Relaxed surfaces of CrAsO4 (Imma)

Miller indices refer to the conventional cell with roughly a = 10.6 Å, b = 13.3 Å, c = 6.5 Å. A slab's termination, or an adsorbate's site, needn't be the most stable one. Unless it was free, the lattice is the bulk crystal's, which may come from another functional.

A (110) slab (12 As, 12 Cr and 48 O atoms, net moment 13.2 μB), relaxed in r2SCAN with the first 34 atoms held:
72
Lattice="6.4908 0 0 0 17.027 0 0 0 22.5796" pbc="T T F"
As 4.868 4.323 9.83
As 1.623 12.836 9.83
O 4.589 2.599 10.007
O 1.343 11.113 10.007
O 2.75 0.4 10.097
O 3.537 5.259 10.093
O 5.996 8.914 10.097
O 0.291 13.772 10.093
O 1.894 2.987 10.321
Cr 1.623 4.965 10.342
O 1.426 6.957 10.283
O 5.139 11.501 10.321
Cr 4.868 13.479 10.342
O 4.672 15.471 10.283
O 6.2 4.788 10.684
O 2.954 13.301 10.684
Cr 3.244 1.897 11.29
Cr 6.49 10.41 11.29
O 3.537 7.515 11.896
O 0.292 16.029 11.896
Cr 1.623 7.341 12.236
Cr 4.868 15.854 12.236
O 4.589 0.803 12.26
O 1.819 5.351 12.298
O 1.343 9.317 12.26
O 5.065 13.864 12.298
O 3.738 3.393 12.482
O 6.199 7.047 12.482
O 0.493 11.906 12.482
O 2.954 15.561 12.482
O 1.894 1.195 12.569
O 5.139 9.708 12.569
As 4.868 7.983 12.749
As 1.623 16.497 12.749
Cr 6.463 5.283 7.523
O 3.014 2.273 7.719
O 6.286 10.742 7.773
O 0.328 1.849 8.133
O 5.13 4.09 8.094
O 6.231 7.014 8.08
O 3.603 10.494 8.085
O 1.863 12.556 8.138
O 4.721 0.167 8.239
Cr 4.863 1.967 8.219
Cr 1.685 10.732 8.184
O 1.683 8.816 8.283
O 2.631 15.256 8.34
O 1.429 4.426 8.351
O 4.721 13.071 8.443
As 1.676 2.67 8.615
As 4.936 11.402 8.553
As 0.569 7.99 9.205
As 3.581 16.266 9.153
As 2.912 4.558 13.428
As 5.913 12.824 13.372
As 4.817 1.127 13.964
As 1.552 9.414 14.028
O 1.767 7.745 14.135
O 3.87 5.567 14.232
O 5.065 16.401 14.226
O 1.778 3.632 14.347
O 4.796 11.99 14.284
Cr 1.629 1.829 14.359
O 6.165 1.95 14.438
O 4.625 8.262 14.44
Cr 4.805 10.086 14.396
O 2.883 10.32 14.5
O 0.221 13.795 14.521
O 1.368 16.734 14.487
O 0.2 10.074 14.808
O 3.48 1.526 14.86
Cr 0.03 15.536 15.046

A (110) slab with OH added as an adsorbate (12 As, 12 Cr, 1 H and 49 O atoms, net moment 12.4 μB), relaxed in r2SCAN with the first 39 atoms held:
74
Lattice="6.4908 0 0 0 17.027 0 0 0 22.5796" pbc="T T F"
Cr 6.463 5.283 6.273
O 3.014 2.273 6.469
O 6.286 10.742 6.523
O 5.13 4.09 6.844
O 6.231 7.014 6.83
O 3.603 10.494 6.835
O 0.328 1.849 6.883
Cr 1.685 10.732 6.934
O 1.863 12.556 6.888
O 4.721 0.167 6.989
Cr 4.863 1.967 6.969
O 1.683 8.816 7.033
O 1.429 4.426 7.101
O 2.631 15.256 7.09
O 4.721 13.071 7.193
As 4.936 11.402 7.303
As 1.676 2.67 7.365
As 3.581 16.266 7.903
As 0.569 7.99 7.955
As 4.868 4.323 8.58
As 1.623 12.836 8.58
O 2.75 0.4 8.847
O 4.589 2.599 8.757
O 3.537 5.259 8.843
O 5.996 8.914 8.847
O 1.343 11.113 8.757
O 0.291 13.772 8.843
O 1.426 6.957 9.033
O 4.672 15.471 9.033
O 1.894 2.987 9.071
Cr 1.623 4.965 9.092
O 5.139 11.501 9.071
Cr 4.868 13.479 9.092
O 6.2 4.788 9.434
O 2.954 13.301 9.434
Cr 3.244 1.897 10.04
Cr 6.49 10.41 10.04
O 3.537 7.515 10.646
O 0.292 16.029 10.646
Cr 4.867 15.845 10.942
O 4.61 0.832 11.026
O 1.845 5.341 10.99
Cr 1.624 7.334 11.037
O 1.371 9.351 11.009
O 5.058 13.883 11.05
O 3.755 3.359 11.14
O 6.205 7.019 11.173
O 0.494 11.926 11.183
O 2.971 15.556 11.239
O 1.871 1.207 11.284
O 5.123 9.66 11.278
As 1.64 16.491 11.449
As 4.846 7.857 11.599
As 2.947 4.522 12.104
As 6.024 12.936 12.117
As 4.849 1.069 12.732
O 3.931 5.591 12.819
As 1.611 9.464 12.753
O 1.801 7.784 12.897
O 5.111 16.356 12.934
Cr 1.644 1.782 13.1
O 1.855 3.616 13.065
Cr 4.879 10.141 13.078
O 4.961 12.042 13.067
O 0.404 14.022 13.059
O 6.183 1.933 13.201
O 2.958 10.362 13.195
O 1.368 16.702 13.175
O 4.689 8.291 13.253
O 0.256 10.106 13.528
O 3.499 1.492 13.598
Cr 0.019 15.657 14.007
O 6.197 16.279 15.645
H 5.762 0.031 16.004

A (110) slab (12 As, 12 Cr and 48 O atoms, net moment 13.2 μB), relaxed in r2SCAN with the first 39 atoms held:
72
Lattice="6.4908 0 0 0 17.027 0 0 0 22.5796" pbc="T T F"
Cr 6.463 5.283 6.273
O 3.014 2.273 6.469
O 6.286 10.742 6.523
O 5.13 4.09 6.844
O 6.231 7.014 6.83
O 3.603 10.494 6.835
O 0.328 1.849 6.883
Cr 1.685 10.732 6.934
O 1.863 12.556 6.888
O 4.721 0.167 6.989
Cr 4.863 1.967 6.969
O 1.683 8.816 7.033
O 1.429 4.426 7.101
O 2.631 15.256 7.09
O 4.721 13.071 7.193
As 4.936 11.402 7.303
As 1.676 2.67 7.365
As 3.581 16.266 7.903
As 0.569 7.99 7.955
As 4.868 4.323 8.58
As 1.623 12.836 8.58
O 2.75 0.4 8.847
O 4.589 2.599 8.757
O 3.537 5.259 8.843
O 5.996 8.914 8.847
O 1.343 11.113 8.757
O 0.291 13.772 8.843
O 1.426 6.957 9.033
O 4.672 15.471 9.033
O 1.894 2.987 9.071
Cr 1.623 4.965 9.092
O 5.139 11.501 9.071
Cr 4.868 13.479 9.092
O 6.2 4.788 9.434
O 2.954 13.301 9.434
Cr 3.244 1.897 10.04
Cr 6.49 10.41 10.04
O 3.537 7.515 10.646
O 0.292 16.029 10.646
Cr 4.856 15.854 10.933
O 4.609 0.833 11.019
O 1.853 5.332 10.99
Cr 1.617 7.332 11.033
O 1.356 9.346 11.039
O 6.202 6.993 11.137
O 5.07 13.902 11.093
O 1.841 1.269 11.248
O 3.751 3.334 11.168
O 0.462 11.912 11.214
O 2.964 15.584 11.245
O 5.119 9.635 11.29
As 1.654 16.563 11.383
As 4.854 7.835 11.585
As 2.958 4.538 12.101
As 5.902 12.821 12.133
As 4.85 1.112 12.719
O 3.968 5.573 12.819
As 1.546 9.418 12.794
O 1.725 7.737 12.912
O 4.769 11.966 13.001
O 5.097 16.394 12.962
Cr 1.648 1.837 13.08
O 1.853 3.656 13.08
Cr 4.813 10.062 13.102
O 1.4 16.774 13.139
O 6.185 1.966 13.19
O 4.677 8.21 13.247
O 2.898 10.274 13.283
O 0.219 13.761 13.306
O 3.498 1.524 13.582
O 0.195 10.095 13.554
Cr 0.109 15.536 13.707

A (110) slab with OH added as an adsorbate (12 As, 12 Cr, 1 H and 49 O atoms, net moment 12.1 μB), relaxed in HSE06+D4 with the first 39 atoms held:
74
Lattice="6.4908 0 0 0 17.027 0 0 0 22.5796" pbc="T T F"
Cr 6.463 5.283 6.273
O 3.014 2.273 6.469
O 6.286 10.742 6.523
O 5.13 4.09 6.844
O 6.231 7.014 6.83
O 3.603 10.494 6.835
O 0.328 1.849 6.883
Cr 1.685 10.732 6.934
O 1.863 12.556 6.888
O 4.721 0.167 6.989
Cr 4.863 1.967 6.969
O 1.683 8.816 7.033
O 1.429 4.426 7.101
O 2.631 15.256 7.09
O 4.721 13.071 7.193
As 4.936 11.402 7.303
As 1.676 2.67 7.365
As 3.581 16.266 7.903
As 0.569 7.99 7.955
As 4.868 4.323 8.58
As 1.623 12.836 8.58
O 2.75 0.4 8.847
O 4.589 2.599 8.757
O 3.537 5.259 8.843
O 5.996 8.914 8.847
O 1.343 11.113 8.757
O 0.291 13.772 8.843
O 1.426 6.957 9.033
O 4.672 15.471 9.033
O 1.894 2.987 9.071
Cr 1.623 4.965 9.092
O 5.139 11.501 9.071
Cr 4.868 13.479 9.092
O 6.2 4.788 9.434
O 2.954 13.301 9.434
Cr 3.244 1.897 10.04
Cr 6.49 10.41 10.04
O 3.537 7.515 10.646
O 0.292 16.029 10.646
Cr 4.868 15.851 10.92
O 4.615 0.836 11.007
O 1.851 5.34 10.979
Cr 1.626 7.321 11.024
O 1.368 9.35 10.996
O 3.755 3.368 11.125
O 5.052 13.889 11.065
O 6.204 7.004 11.23
O 0.487 11.918 11.187
O 2.978 15.581 11.232
O 1.873 1.204 11.263
O 5.124 9.622 11.279
As 1.645 16.503 11.418
As 4.838 7.82 11.589
As 2.955 4.529 12.073
As 6.015 12.934 12.09
As 4.861 1.068 12.698
As 1.613 9.457 12.713
O 3.938 5.614 12.764
O 1.809 7.806 12.905
O 5.121 16.374 12.909
O 1.888 3.618 13.043
Cr 4.879 10.121 13.033
O 4.962 11.972 13.009
Cr 1.654 1.789 13.066
O 2.967 10.359 13.14
O 0.363 13.98 13.087
O 1.369 16.708 13.134
O 6.194 1.929 13.15
O 4.667 8.342 13.239
O 0.23 10.088 13.471
O 3.51 1.492 13.55
Cr 0.027 15.667 13.974
O 6.214 16.309 15.598
H 5.789 0.07 15.939
